Relaxed point defects in Al4C2SeS (I-4)

Each is one defect in a periodic cell, named by the atoms that it adds and removes. Nearby atoms may have rearranged, and its site needn't be the most stable one. Unless it was free, the lattice is the bulk crystal's, which may come from another functional.

Sb in place of one Se atom (Al64C32S16SbSe15, charge +3), relaxed in r2SCAN:
128
Lattice="0 -10.1978 -9.7406 -10.1978 0 -9.7406 10.1978 0 -9.7406" pbc="T T T"
Al -1.447 -8.358 -25.642
Al -3.455 -8.866 -23.131
Al -1.722 -6.356 -23.123
Al 1.837 -8.777 -22.975
S -0.009 -7.672 -21.956
C -2.547 -10.16 -21.921
S -5.102 -7.646 -21.902
Al -6.351 -9.331 -20.73
Al -1.236 -9.323 -20.695
Al 3.863 -9.316 -20.711
Al -3.851 -5.948 -20.716
Al 1.258 -5.926 -20.723
Al -1.252 -4.217 -20.72
C -5.096 -10.188 -19.484
Se -7.647 -7.653 -19.473
Se 7.627 -7.66 -19.492
Se -2.541 -7.633 -19.492
Se 2.526 -7.648 -19.505
C -5.101 -5.098 -19.474
C -0.005 -5.089 -19.478
Al -9.338 -8.953 -18.269
Al 4.22 -6.336 -18.262
Al 0.904 -3.85 -18.257
Al -0.871 -1.235 -18.27
Al 0.854 -8.951 -18.228
Al -4.219 -8.943 -18.248
Al 5.92 -8.927 -18.248
Al -5.957 -6.351 -18.242
Al -0.86 -6.344 -18.232
Al -4.246 -3.843 -18.241
S 2.546 -10.192 -17.056
S 7.639 -10.188 -17.06
C -5.089 -7.65 -17.054
C 5.064 -7.633 -17.059
S -2.551 -5.09 -17.051
S 2.547 -5.095 -17.051
C 0 -7.642 -17.046
C -0.013 -2.53 -17.039
S 2.543 -0.005 -17.048
Al -6.376 -8.532 -15.874
Al -1.294 -8.516 -15.854
Al 3.774 -8.505 -15.859
Al -3.778 -6.805 -15.864
Al -8.906 -6.746 -15.856
Al 6.323 -6.736 -15.857
Al -1.3 -3.45 -15.85
Al 3.87 -3.456 -15.856
Al -6.425 -3.39 -15.862
Al 1.45 -1.833 -15.891
Al -3.829 -1.66 -15.874
Al 1.297 -6.795 -15.848
Se -5.1 -5.097 -14.66
Sb -0.027 -0.005 -14.723
Se -0.003 -10.195 -14.616
Se 5.089 -10.188 -14.624
C -2.545 -7.654 -14.618
C -7.635 -7.637 -14.637
C 2.545 -7.646 -14.608
C 7.563 -7.572 -14.606
Se 0.004 -5.102 -14.608
Se 5.097 -5.096 -14.576
Se 10.19 -5.094 -14.607
C -2.572 -2.558 -14.635
C 2.631 -2.623 -14.599
Al -3.399 -8.909 -13.388
Al 1.681 -8.899 -13.379
Al -6.763 -6.352 -13.36
Al -1.681 -6.42 -13.378
Al 3.409 -6.415 -13.363
Al -8.523 -3.775 -13.377
Al -3.445 -3.844 -13.356
Al 1.718 -3.842 -13.378
Al 6.79 -3.782 -13.365
Al -6.805 -1.283 -13.387
Al 3.454 -1.332 -13.38
Al -1.838 -1.441 -13.217
C 2.549 -10.19 -12.18
S -5.114 -7.653 -12.198
S -0.001 -7.647 -12.177
C -7.652 -5.077 -12.184
C -2.553 -5.118 -12.185
C 2.553 -5.118 -12.162
C 7.645 -5.078 -12.163
S 5.105 -2.552 -12.16
S -5.094 -2.543 -12.195
S 0.003 -2.536 -12.201
S 10.192 -2.546 -12.176
C 2.55 -0.036 -12.175
C 7.643 -0.001 -12.18
Al -1.249 -9.337 -11
Al -3.863 -5.968 -10.988
Al 1.248 -5.976 -10.981
Al -1.265 -4.269 -10.982
Al -6.347 -4.224 -10.984
Al 3.85 -4.247 -10.976
Al -8.956 -0.853 -11
Al -3.868 -0.879 -10.971
Al 1.237 -0.872 -10.952
Al 6.348 -0.862 -10.988
C -0.004 -10.194 -9.754
C -5.104 -5.096 -9.757
Se -2.532 -2.544 -9.764
C 0 -5.103 -9.741
Se 2.542 -2.562 -9.749
Se -7.642 -2.529 -9.749
Se 7.641 -2.542 -9.73
C -0.001 0.001 -9.731
C 5.092 -0.007 -9.743
Al -0.911 -6.338 -8.52
Al -4.229 -3.853 -8.523
Al 0.855 -3.848 -8.494
Al -5.931 -1.266 -8.508
Al 4.215 -1.251 -8.506
Al -0.858 -1.244 -8.488
C 0.002 -7.647 -7.313
S -2.56 -5.094 -7.314
S 2.545 -5.102 -7.311
C -5.071 -2.556 -7.318
C -0.004 -2.551 -7.306
C 5.084 -2.545 -7.312
S -2.552 0 -7.316
Al -1.302 -3.401 -6.109
Al -3.778 -1.688 -6.119
Al 1.29 -1.676 -6.114
C -2.547 -2.547 -4.869
C 2.539 -2.539 -4.875
Se -5.097 -0.005 -4.882
Al -1.686 -1.293 -3.638

Sb in place of one Se atom (Al64C32S16SbSe15, atomic moments summing to 0.5 μB), relaxed in r2SCAN:
128
Lattice="0 -10.1978 -9.7406 -10.1978 0 -9.7406 10.1978 0 -9.7406" pbc="T T T"
C -0.001 -10.197 -29.206
Al -1.372 -8.406 -25.6
Sb 0.002 -10.192 -24.347
Al -3.42 -8.886 -23.121
Al 1.793 -8.829 -23.1
Al -1.7 -6.378 -23.103
C -7.652 -10.196 -21.91
C -2.576 -10.195 -21.91
C 7.65 -10.196 -21.908
S 0.005 -7.628 -21.917
Al -6.349 -9.335 -20.717
Al -1.245 -9.338 -20.738
Al 3.864 -9.331 -20.711
Al -3.851 -5.955 -20.719
Al 1.245 -5.953 -20.731
Al -1.248 -4.23 -20.713
C -5.103 -10.196 -19.476
C 0.001 -10.195 -19.492
C 5.102 -10.196 -19.475
Se -7.651 -7.652 -19.468
Se -2.545 -7.651 -19.496
Se 7.648 -7.651 -19.47
Se 2.546 -7.646 -19.492
C -5.099 -5.098 -19.479
C 0 -5.102 -19.483
Se -2.547 -2.544 -19.467
Se 2.551 -2.544 -19.471
Al 0.86 -8.947 -18.25
Al 0.867 -3.863 -18.251
Al -9.339 -8.95 -18.223
Al 5.954 -8.951 -18.232
Al -4.231 -8.947 -18.248
Al -0.861 -6.35 -18.246
Al -5.955 -6.348 -18.242
Al 4.232 -6.347 -18.248
Al -4.243 -3.85 -18.242
Al -0.857 -1.248 -18.224
S -2.544 -10.196 -17.053
C -5.084 -7.646 -17.055
S -2.548 -5.105 -17.054
S 7.631 -10.192 -17.042
C 0 -7.649 -17.049
C 5.086 -7.643 -17.048
S 2.552 -5.104 -17.048
C -0.002 -2.577 -17.049
Al -6.382 -8.497 -15.857
Al -1.299 -8.511 -15.852
Al 3.789 -8.509 -15.854
Al -3.786 -6.791 -15.858
Al 1.299 -6.789 -15.851
Al -6.412 -3.405 -15.859
Al 3.837 -3.438 -15.85
Al 1.366 -1.792 -15.86
Al -3.817 -1.7 -15.857
Al -8.884 -6.778 -15.841
Al 6.361 -6.757 -15.849
Al -1.314 -3.42 -15.842
Se -5.094 -10.196 -14.614
Se 0.001 -10.196 -14.612
C -2.547 -7.651 -14.609
C -7.588 -7.589 -14.619
C 2.546 -7.649 -14.608
C 7.589 -7.586 -14.596
Se -5.099 -5.098 -14.633
Se 0 -5.104 -14.605
Se 5.099 -5.096 -14.593
C -2.608 -2.606 -14.62
C 2.605 -2.607 -14.598
Al -3.406 -8.899 -13.368
Al 1.686 -8.898 -13.368
Al -6.759 -6.357 -13.371
Al -1.689 -6.406 -13.366
Al 3.407 -6.407 -13.363
Al -8.51 -3.789 -13.368
Al -3.44 -3.838 -13.372
Al 1.701 -3.818 -13.364
Al 6.792 -3.787 -13.363
Al -1.791 -1.366 -13.363
Al -6.792 -1.297 -13.369
Al 3.419 -1.31 -13.378
S 0 -7.652 -12.168
S -5.093 -7.645 -12.172
S 5.093 -7.648 -12.169
C -7.645 -5.083 -12.17
C -2.554 -5.109 -12.169
C 2.551 -5.112 -12.162
C 7.646 -5.083 -12.162
S -5.105 -2.551 -12.175
S -0.005 -2.564 -12.181
S 5.104 -2.549 -12.169
S 10.197 -2.544 -12.169
C 2.577 0 -12.169
Al -1.247 -9.337 -10.97
Al -3.852 -5.965 -10.972
Al 1.248 -5.966 -10.972
Al -6.347 -4.229 -10.973
Al -1.245 -4.243 -10.988
Al 3.852 -4.243 -10.979
Al -8.951 -0.858 -10.97
Al -3.865 -0.867 -10.97
Al 1.248 -0.854 -10.996
Al 6.349 -0.861 -10.974
Se -2.545 -2.548 -9.75
Se 2.545 -2.546 -9.757
C -5.1 -5.096 -9.738
C 0 -5.095 -9.741
Al -0.866 -6.336 -8.509
Al -4.231 -3.848 -8.506
Al 0.862 -3.845 -8.505
Al -5.954 -1.245 -8.491
Al -0.858 -1.246 -8.511
Al 4.232 -1.249 -8.509
C 0.002 -7.624 -7.306
S -2.55 -5.092 -7.307
S 2.549 -5.093 -7.314
C 5.085 -2.55 -7.315
C -5.085 -2.55 -7.307
C 0 -2.545 -7.309
S -7.63 -0.005 -7.303
S 2.545 0 -7.313
Al -1.299 -3.404 -6.111
Al -3.789 -1.685 -6.112
Al 1.3 -1.683 -6.114
Se 0.001 -5.092 -4.868
C -2.545 -2.544 -4.866
C 2.546 -2.544 -4.871
Se 5.093 0.001 -4.875
Al -1.685 -1.296 -3.626

Cu in place of one Al atom (Al31C16CuS8Se8, charge -2), loosely relaxed in r2SCAN:
64
Lattice="-10.1978 0 0 0 -10.1978 0 -5.0989 -5.0989 9.7406" pbc="T T T"
Se -7.648 -7.654 0.025
Se -2.549 -2.554 0.013
C -5.088 -0.006 0.002
Cu -9.562 -8.962 1.249
Al -4.224 -8.953 1.237
Al -5.968 -6.37 1.194
Al -0.812 -6.391 1.233
Al -4.225 -3.853 1.235
Al -9.336 -3.847 1.236
Al -0.785 -1.166 1.249
Al -5.963 -1.232 1.276
S -7.596 -10.236 2.436
S -2.548 -10.192 2.447
C -5.089 -7.648 2.425
S -7.63 -5.091 2.436
S -2.559 -5.083 2.428
C -5.084 -2.562 2.436
C -10.178 -2.536 2.434
C -10.246 -7.572 2.519
Al -8.851 -11.855 3.602
Al -3.787 -11.885 3.62
Al -11.495 -8.474 3.638
Al -6.418 -8.547 3.579
Al -8.905 -6.804 3.624
Al -3.791 -6.785 3.622
Al -11.484 -3.401 3.616
Al -6.393 -3.411 3.624
C -12.734 -12.743 4.867
Se -10.19 -10.199 4.865
Se -5.087 -10.204 4.868
C -7.633 -7.664 4.853
C -2.566 -7.645 4.891
Se -10.197 -5.077 4.877
Se -5.096 -5.1 4.879
C -7.637 -2.551 4.872
Al -11.868 -11.495 6.109
Al -6.767 -11.505 6.107
Al -8.499 -8.906 6.094
Al -3.419 -8.903 6.115
Al -11.879 -6.393 6.106
Al -6.789 -6.415 6.098
Al -8.521 -3.793 6.099
Al -3.398 -3.789 6.115
S -10.182 -12.738 7.307
S -5.09 -12.746 7.297
C -12.739 -10.202 7.301
C -7.635 -10.201 7.299
S -10.19 -7.654 7.297
S -5.102 -7.682 7.283
C -12.724 -5.09 7.301
C -7.673 -5.113 7.271
Al -6.351 -14.479 8.47
Al -11.465 -14.409 8.541
Al -14.008 -11.09 8.525
Al -8.936 -11.06 8.498
Al -11.441 -9.341 8.498
Al -6.339 -9.335 8.506
Al -8.943 -5.97 8.502
Al -14.047 -5.947 8.482
C -5.143 -5.174 9.627
Se -7.641 -12.757 9.723
C -15.282 -10.203 9.734
C -10.184 -10.194 9.73
Se -12.736 -7.651 9.733

Cu in place of one Al atom (Al31C16CuS8Se8, atomic moments summing to 1.3 μB), loosely relaxed in r2SCAN:
64
Lattice="-10.1978 0 0 0 -10.1978 0 -5.0989 -5.0989 9.7406" pbc="T T T"
Se -7.703 -7.657 0.028
Se -7.641 -2.548 0
Se -2.529 -2.534 0.006
C -5.095 -0.004 0.004
Al -4.236 -8.95 1.233
Al -5.968 -6.359 1.229
Al -0.863 -6.334 1.196
Al -4.23 -3.855 1.242
Al -9.333 -3.846 1.232
Cu -9.372 -8.965 1.27
Al -5.957 -1.242 1.264
Al -0.829 -1.217 1.292
S -7.618 -10.244 2.446
S -2.543 -10.196 2.439
C -5.094 -7.653 2.426
S -7.639 -5.096 2.431
S -2.547 -5.097 2.427
C -10.177 -2.551 2.443
C -5.087 -2.56 2.437
C -10.247 -7.594 2.454
Al -8.861 -11.881 3.623
Al -3.794 -11.895 3.633
Al -11.506 -8.538 3.639
Al -6.401 -8.542 3.602
Al -8.866 -6.791 3.613
Al -3.796 -6.789 3.621
Al -11.488 -3.409 3.623
Al -6.388 -3.412 3.634
Se -10.19 -10.204 4.865
Se -5.086 -10.2 4.875
C -7.633 -7.663 4.854
C -12.745 -7.644 4.873
Se -10.199 -5.115 4.851
Se -5.092 -5.103 4.869
C -12.735 -2.552 4.866
C -7.638 -2.559 4.878
Al -11.878 -11.503 6.109
Al -6.78 -11.499 6.105
Al -8.505 -8.899 6.098
Al -3.404 -8.902 6.109
Al -11.872 -6.401 6.109
Al -6.784 -6.405 6.092
Al -8.515 -3.805 6.097
Al -3.401 -3.798 6.102
S -10.204 -12.754 7.31
S -5.088 -12.743 7.296
C -12.739 -10.202 7.301
C -7.644 -10.195 7.298
S -10.188 -7.65 7.303
S -5.096 -7.64 7.301
C -12.732 -5.092 7.301
C -7.658 -5.111 7.286
Al -6.359 -14.404 8.45
Al -11.457 -14.431 8.527
Al -14.035 -11.06 8.503
Al -8.946 -11.058 8.487
Al -11.443 -9.336 8.493
Al -6.346 -9.327 8.492
Al -14.027 -5.968 8.479
Al -8.947 -5.961 8.502
Se -7.648 -12.749 9.726
C -10.193 -10.2 9.732
C -5.092 -10.182 9.722
C -5.135 -5.113 9.689

Cu in place of one Al atom (Al31C16CuS8Se8, charge +2, atomic moments summing to 1.3 μB), loosely relaxed in r2SCAN:
64
Lattice="-10.1978 0 0 0 -10.1978 0 -5.0989 -5.0989 9.7406" pbc="T T T"
C -0.036 -10.166 0.01
Se -7.677 -7.652 0.022
Se -7.649 -2.547 0.005
Se -2.525 -2.534 0.009
Al -4.241 -8.95 1.231
Al -5.951 -6.348 1.248
Al -0.897 -6.329 1.174
Al -4.224 -3.856 1.243
Al -9.339 -3.845 1.236
Al -5.946 -1.251 1.238
Cu -9.276 -8.968 1.314
Al -0.85 -1.224 1.326
S -7.627 -10.234 2.43
S -2.556 -10.197 2.434
C -10.256 -7.652 2.409
C -5.089 -7.652 2.426
S -7.647 -5.109 2.42
S -2.546 -5.112 2.424
C -10.185 -2.559 2.446
C -5.094 -2.563 2.434
Al -8.887 -11.895 3.631
Al -3.798 -11.89 3.631
Al -11.532 -8.573 3.646
Al -6.379 -8.522 3.619
Al -8.839 -6.797 3.596
Al -3.798 -6.782 3.625
Al -11.495 -3.416 3.619
Al -6.393 -3.414 3.634
Se -10.203 -5.141 4.83
Se -10.191 -10.203 4.863
Se -5.096 -10.203 4.872
C -7.632 -7.665 4.854
C -2.553 -7.645 4.876
Se -5.095 -5.103 4.866
C -7.641 -2.555 4.872
C -2.543 -2.557 4.859
Al -11.88 -11.502 6.101
Al -6.783 -11.498 6.107
Al -8.512 -8.896 6.103
Al -3.416 -8.898 6.119
Al -11.866 -6.407 6.117
Al -6.775 -6.402 6.098
Al -8.507 -3.808 6.093
Al -3.409 -3.792 6.101
S -10.209 -12.758 7.289
S -5.085 -12.739 7.293
C -12.744 -10.204 7.298
C -7.643 -10.191 7.295
S -10.191 -7.653 7.306
S -5.096 -7.616 7.326
C -12.734 -5.082 7.303
C -7.65 -5.108 7.291
Al -11.427 -14.43 8.503
Al -6.359 -14.367 8.451
Al -14.05 -11.057 8.503
Al -8.951 -11.058 8.472
Al -11.449 -9.328 8.492
Al -6.35 -9.326 8.495
Al -14.005 -5.955 8.498
Al -8.937 -5.964 8.503
Se -7.661 -12.751 9.723
C -10.197 -10.202 9.721
C -5.092 -10.183 9.727
C -10.188 -5.104 9.736

Cu in place of one Al atom (Al31C16CuS8Se8, charge +4), loosely relaxed in r2SCAN:
64
Lattice="-10.1978 0 0 0 -10.1978 0 -5.0989 -5.0989 9.7406" pbc="T T T"
Se -7.652 -2.556 0.076
C -0.47 -9.335 0.885
Al -1.059 -6.322 1.029
Al -4.349 -8.956 1.228
Al -5.902 -6.358 1.179
Al -4.204 -3.853 1.224
Al -9.412 -3.844 1.231
Cu -8.795 -9.116 1.295
Al -5.892 -1.271 1.273
Al -1.021 -1.232 1.494
C -10.738 -8.293 1.679
S -7.61 -5.048 2.339
C -5.102 -7.634 2.434
S -2.493 -5.133 2.429
C -5.076 -2.613 2.435
S -7.477 -10.315 2.543
S -2.756 -10.291 2.485
C -10.175 -2.524 2.461
Al -11.685 -8.734 3.603
Al -6.335 -8.542 3.639
Al -3.799 -6.785 3.609
Al -11.51 -3.39 3.623
Al -3.859 -11.972 3.693
Al -8.834 -11.895 3.655
Al -6.366 -3.409 3.65
Al -8.419 -6.393 3.909
Se -10.147 -10.145 4.785
C -2.522 -7.667 4.813
Se -10.165 -5.109 4.79
Se -5.075 -10.222 4.922
C -7.51 -7.648 4.941
Se -5.064 -5.107 4.873
C -12.736 -2.567 4.879
C -7.615 -2.579 4.896
Al -11.753 -6.461 6.001
Al -11.867 -11.505 6.09
Al -6.791 -11.492 6.112
Al -3.351 -8.96 6.055
Al -8.496 -8.863 6.112
Al -8.479 -3.776 6.144
Al -3.385 -3.829 6.086
Al -6.666 -6.366 6.2
S -10.198 -12.75 7.231
C -12.613 -5.115 7.203
C -12.709 -10.198 7.293
C -7.653 -10.18 7.281
S -5.062 -7.681 7.314
S -10.159 -7.642 7.292
S -5.051 -12.788 7.367
C -7.612 -5.098 7.358
Al -13.665 -6.342 8.128
Al -9.035 -10.99 8.394
Al -11.405 -14.427 8.493
Al -6.504 -14.187 8.476
Al -13.991 -11.072 8.501
Al -6.365 -9.37 8.497
Al -11.433 -9.322 8.481
Al -8.944 -5.972 8.518
Se -12.682 -12.733 9.706
Se -7.89 -12.665 9.665
C -15.284 -10.224 9.722
C -10.186 -10.147 9.716
Se -7.557 -7.594 9.734
C -10.204 -5.133 9.729

Cu in place of one Al atom (Al31C16CuS8Se8, charge -1, atomic moments summing to 0.7 μB), loosely relaxed in r2SCAN:
64
Lattice="-10.1978 0 0 0 -10.1978 0 -5.0989 -5.0989 9.7406" pbc="T T T"
Se -2.538 -2.551 0.007
Al -4.231 -8.957 1.225
Al -5.956 -6.366 1.194
Al -0.849 -6.371 1.205
Al -9.34 -3.851 1.227
Al -4.221 -3.86 1.229
Cu -9.341 -8.981 1.32
Al -5.949 -1.252 1.251
Al -0.825 -1.191 1.273
S -7.588 -10.261 2.432
S -2.554 -10.201 2.442
C -5.088 -7.654 2.416
S -7.641 -5.108 2.416
S -2.556 -5.097 2.418
C -5.083 -2.57 2.427
C -10.184 -2.546 2.432
C -10.281 -7.628 2.451
Al -8.861 -11.877 3.606
Al -3.794 -11.898 3.623
Al -11.523 -8.507 3.638
Al -6.402 -8.546 3.584
Al -8.902 -6.831 3.585
Al -3.797 -6.789 3.618
Al -11.49 -3.414 3.613
Al -6.392 -3.422 3.614
C -7.639 -7.669 4.835
Se -10.2 -5.114 4.844
Se -10.194 -10.204 4.856
Se -5.088 -10.205 4.869
C -2.569 -7.648 4.884
Se -5.096 -5.105 4.864
C -12.736 -2.555 4.862
C -7.636 -2.563 4.861
Al -11.875 -11.501 6.101
Al -6.773 -11.51 6.096
Al -8.502 -8.909 6.083
Al -3.42 -8.897 6.118
Al -11.884 -6.399 6.103
Al -6.789 -6.415 6.08
Al -8.514 -3.812 6.08
Al -3.401 -3.798 6.106
S -10.179 -12.753 7.28
S -5.091 -12.751 7.294
C -12.741 -10.201 7.294
C -7.635 -10.2 7.286
S -10.189 -7.655 7.288
S -5.102 -7.643 7.304
C -12.725 -5.09 7.299
C -7.661 -5.117 7.27
Al -11.442 -14.414 8.514
Al -6.364 -14.443 8.466
Al -14.014 -11.083 8.511
Al -8.941 -11.059 8.476
Al -11.439 -9.342 8.486
Al -6.34 -9.335 8.491
Al -8.941 -5.975 8.491
Al -14.029 -5.926 8.504
Se -7.652 -12.754 9.713
Se -12.719 -12.746 9.732
C -10.181 -10.195 9.718
C -5.089 -10.202 9.722
Se -12.739 -7.653 9.727
C -10.183 -5.111 9.731
C -5.147 -5.118 9.692

Cu in place of one Al atom (Al31C16CuS8Se8, charge +1, atomic moments summing to 0.7 μB), relaxed in r2SCAN:
64
Lattice="-10.1978 0 0 0 -10.1978 0 -5.0989 -5.0989 9.7406" pbc="T T T"
Se -7.698 -7.651 0.024
Se -7.643 -2.545 0.003
Se -2.523 -2.524 0.008
C -5.09 -0.008 0.004
Al -4.242 -8.951 1.23
Al -5.954 -6.351 1.241
Al -0.893 -6.318 1.171
Al -4.223 -3.856 1.245
Al -9.342 -3.84 1.224
Cu -9.286 -8.969 1.32
Al -5.945 -1.255 1.253
Al -0.847 -1.216 1.326
S -7.609 -10.256 2.435
S -2.556 -10.198 2.44
C -5.091 -7.654 2.425
C -10.278 -7.627 2.404
S -7.651 -5.107 2.416
S -2.548 -5.102 2.424
C -10.18 -2.554 2.446
C -5.087 -2.566 2.437
Al -8.866 -11.889 3.624
Al -3.798 -11.904 3.638
Al -11.527 -8.566 3.642
Al -6.384 -8.54 3.61
Al -8.844 -6.809 3.587
Al -3.797 -6.787 3.619
Al -11.494 -3.411 3.62
Al -6.389 -3.416 3.634
C -7.633 -7.668 4.847
Se -10.204 -5.141 4.824
Se -10.19 -10.206 4.865
Se -5.086 -10.2 4.882
C -12.748 -7.643 4.874
Se -5.091 -5.105 4.866
C -12.736 -2.558 4.867
C -7.641 -2.563 4.876
Al -11.881 -11.506 6.109
Al -6.783 -11.499 6.104
Al -8.51 -8.896 6.099
Al -3.405 -8.9 6.116
Al -11.871 -6.406 6.114
Al -6.78 -6.403 6.09
Al -8.51 -3.812 6.091
Al -3.405 -3.796 6.104
S -10.206 -12.759 7.3
S -5.092 -12.743 7.297
C -12.739 -10.203 7.302
C -7.644 -10.19 7.294
S -10.188 -7.648 7.306
S -5.093 -7.61 7.322
C -12.728 -5.083 7.306
C -7.655 -5.111 7.288
Al -11.436 -14.435 8.517
Al -6.372 -14.374 8.455
Al -14.047 -11.054 8.497
Al -8.947 -11.055 8.478
Al -11.445 -9.331 8.49
Al -6.35 -9.318 8.489
Al -8.944 -5.965 8.504
Al -14.003 -5.947 8.507
C -5.147 -15.265 9.739
Se -7.661 -12.745 9.725
C -10.193 -10.197 9.726
C -5.097 -10.176 9.716

Cu in place of one Al atom (Al31C16CuS8Se8, charge +3, atomic moments summing to 0.5 μB), loosely relaxed in r2SCAN:
64
Lattice="-10.1978 0 0 0 -10.1978 0 -5.0989 -5.0989 9.7406" pbc="T T T"
Se -2.453 -2.489 0.014
Se -7.658 -2.551 0.066
C -0.528 -9.435 0.806
Al -1.014 -6.407 0.991
Al -4.326 -8.956 1.231
Al -5.903 -6.349 1.176
Al -4.19 -3.852 1.226
Al -9.431 -3.843 1.228
Al -5.897 -1.266 1.277
Cu -8.844 -9.046 1.353
Al -0.983 -1.163 1.505
C -10.76 -8.345 1.636
C -5.102 -7.631 2.428
S -2.474 -5.155 2.409
S -7.621 -5.05 2.357
C -5.08 -2.613 2.436
S -7.494 -10.305 2.535
S -2.776 -10.296 2.506
C -10.184 -2.525 2.461
Al -11.643 -8.721 3.54
Al -6.337 -8.542 3.633
Al -3.782 -6.789 3.594
Al -11.513 -3.397 3.611
Al -3.864 -11.96 3.694
Al -8.839 -11.903 3.654
Al -6.366 -3.411 3.654
Al -8.436 -6.391 3.914
Se -10.157 -10.16 4.795
C -12.696 -7.674 4.79
Se -10.158 -5.105 4.815
Se -5.085 -10.214 4.931
C -7.516 -7.648 4.94
Se -5.06 -5.116 4.872
C -12.741 -2.572 4.872
C -7.611 -2.576 4.902
Al -3.335 -8.957 6.031
Al -11.764 -6.462 6
Al -11.865 -11.509 6.082
Al -6.782 -11.494 6.125
Al -8.502 -8.87 6.11
Al -3.399 -3.813 6.092
Al -6.674 -6.363 6.206
Al -8.458 -3.771 6.169
S -10.204 -12.748 7.242
C -12.622 -5.107 7.205
C -12.704 -10.194 7.282
C -7.654 -10.176 7.284
S -5.053 -7.675 7.304
S -10.158 -7.632 7.295
S -5.066 -12.782 7.367
C -7.593 -5.089 7.373
Al -13.678 -6.33 8.14
Al -9.03 -10.987 8.405
Al -11.413 -14.42 8.503
Al -13.99 -11.067 8.489
Al -6.369 -9.363 8.506
Al -11.434 -9.316 8.477
Al -8.927 -5.965 8.53
Al -6.46 -14.227 8.566
Se -7.898 -12.662 9.645
Se -12.681 -12.715 9.715
C -5.088 -10.226 9.712
C -10.188 -10.136 9.716
C -10.206 -5.13 9.732

Mn in place of one Al atom (Al31C16MnS8Se8, charge +4, atomic moments summing to 1.9 μB), loosely relaxed in r2SCAN:
64
Lattice="-10.1978 0 0 0 -10.1978 0 -5.0989 -5.0989 9.7406" pbc="T T T"
Se -7.702 -7.684 0.025
Se -7.656 -2.537 0.014
Se -2.52 -2.519 0.009
C -10.109 -10.051 0.1
Al -4.274 -8.949 1.239
Al -0.924 -6.344 1.161
Al -4.237 -3.858 1.236
Al -5.931 -1.272 1.21
Mn -9.24 -8.98 1.27
Al -5.947 -6.327 1.266
Al -9.344 -3.859 1.252
Al -0.92 -1.23 1.351
C -10.116 -7.78 2.318
S -7.687 -10.166 2.41
S -2.582 -10.192 2.43
C -5.095 -7.644 2.43
S -7.651 -5.106 2.417
S -2.527 -5.129 2.421
C -10.199 -2.554 2.439
C -5.103 -2.555 2.427
Al -3.819 -11.895 3.64
Al -11.544 -8.616 3.641
Al -8.806 -6.776 3.621
Al -3.799 -6.779 3.629
Al -11.515 -3.44 3.622
Al -6.398 -3.416 3.631
Al -8.928 -11.905 3.658
Al -6.362 -8.494 3.652
C -12.729 -7.653 4.846
Se -10.188 -5.144 4.814
C -7.643 -12.742 4.864
Se -10.191 -10.197 4.875
Se -5.104 -10.197 4.869
C -7.62 -7.651 4.878
Se -5.09 -5.094 4.859
C -2.549 -2.556 4.851
Al -11.899 -11.514 6.11
Al -6.798 -11.486 6.112
Al -8.504 -8.886 6.12
Al -3.408 -8.895 6.119
Al -11.853 -6.418 6.105
Al -6.761 -6.399 6.121
Al -8.511 -3.805 6.1
Al -3.407 -3.809 6.093
S -10.216 -12.759 7.295
S -5.089 -12.744 7.294
C -12.745 -10.206 7.304
C -7.65 -10.19 7.305
S -10.188 -7.648 7.303
S -5.075 -7.603 7.339
C -12.722 -5.095 7.277
C -7.626 -5.095 7.309
Al -11.417 -14.448 8.469
Al -6.375 -14.332 8.462
Al -14.072 -11.055 8.478
Al -8.971 -11.049 8.474
Al -11.454 -9.329 8.497
Al -6.364 -9.324 8.5
Al -13.973 -5.971 8.478
Al -8.941 -5.982 8.49
Se -7.681 -12.749 9.732
C -10.21 -10.2 9.729
C -5.094 -10.192 9.732
C -10.189 -5.103 9.721

Mn in place of one Al atom (Al31C16MnS8Se8, charge +2, atomic moments summing to 2 μB), loosely relaxed in r2SCAN:
64
Lattice="-10.1978 0 0 0 -10.1978 0 -5.0989 -5.0989 9.7406" pbc="T T T"
Se -7.703 -7.674 0.025
Se -7.658 -2.545 0.007
Se -2.523 -2.521 0.01
C -10.155 -10.089 0.082
Al -4.256 -8.95 1.233
Al -0.885 -6.348 1.161
Al -4.23 -3.855 1.24
Al -9.348 -3.849 1.235
Al -5.933 -1.275 1.2
Mn -9.251 -8.975 1.267
Al -5.943 -6.328 1.271
Al -0.881 -1.232 1.332
C -10.16 -7.75 2.344
S -7.69 -10.166 2.409
S -2.564 -10.2 2.432
C -5.091 -7.648 2.431
S -7.655 -5.107 2.419
S -2.524 -5.13 2.423
C -10.2 -2.563 2.443
C -5.104 -2.555 2.429
Al -3.809 -11.9 3.635
Al -11.52 -8.604 3.638
Al -6.367 -8.482 3.649
Al -8.836 -6.782 3.618
Al -3.785 -6.788 3.621
Al -11.507 -3.43 3.623
Al -6.399 -3.412 3.629
Al -8.931 -11.916 3.656
Se -10.193 -5.138 4.833
C -7.644 -12.744 4.868
Se -10.188 -10.206 4.884
Se -5.109 -10.198 4.864
C -12.726 -7.658 4.854
C -7.635 -7.65 4.875
Se -5.093 -5.102 4.856
C -2.548 -2.558 4.858
Al -11.892 -11.514 6.103
Al -6.795 -11.486 6.107
Al -8.507 -8.886 6.12
Al -3.406 -8.902 6.104
Al -11.865 -6.414 6.102
Al -6.769 -6.389 6.107
Al -8.506 -3.806 6.099
Al -3.407 -3.806 6.087
S -10.215 -12.758 7.306
S -5.09 -12.739 7.29
C -12.745 -10.208 7.301
C -7.649 -10.191 7.307
S -10.19 -7.648 7.314
S -5.088 -7.61 7.329
C -12.734 -5.095 7.288
C -7.629 -5.094 7.31
Al -11.424 -14.459 8.477
Al -6.354 -14.345 8.465
Al -8.957 -11.054 8.483
Al -14.081 -11.037 8.474
Al -11.45 -9.333 8.491
Al -6.359 -9.32 8.5
Al -13.996 -5.966 8.482
Al -8.934 -5.959 8.5
Se -7.663 -12.75 9.737
C -10.205 -10.201 9.732
C -5.1 -10.186 9.728
C -10.192 -5.1 9.733
